Relaxed surfaces of MgGeBr4 (R-3m)

Miller indices refer to the conventional cell with roughly a = 4.0 Å, c = 43.2 Å. A slab's termination, or an adsorbate's site, needn't be the most stable one. Unless it was free, the lattice is the bulk crystal's, which may come from another functional.

A (0001) slab (4 Br, 1 Ge and 1 Mg atoms), relaxed in r2SCAN+rVV10 with the first 2 atoms held:
6
Lattice="3.9209 0 0 -1.9604 3.3956 0 0 0 23.813" pbc="T T F"
Br 0 2.264 10.126
Br 0 0 13.306
Br 0 0 7.191
Mg 1.96 1.132 8.658
Ge 0 2.264 14.956
Br 1.96 1.132 16.606

A (0001) slab (8 Br, 2 Ge and 2 Mg atoms), relaxed in r2SCAN+rVV10 with the first 6 atoms held:
12
Lattice="3.9209 0 0 -1.9604 3.3956 0 0 0 36.486" pbc="T T F"
Br 0 0 13.306
Ge 0 2.264 14.98
Br 1.96 1.132 16.653
Br 0 2.264 19.833
Mg 0 0 21.316
Br 1.96 1.132 22.799
Br 0 0 7.191
Mg 1.96 1.132 8.658
Br 0 2.264 10.126
Br 0 2.264 25.979
Ge 1.96 1.132 27.629
Br 0 0 29.279
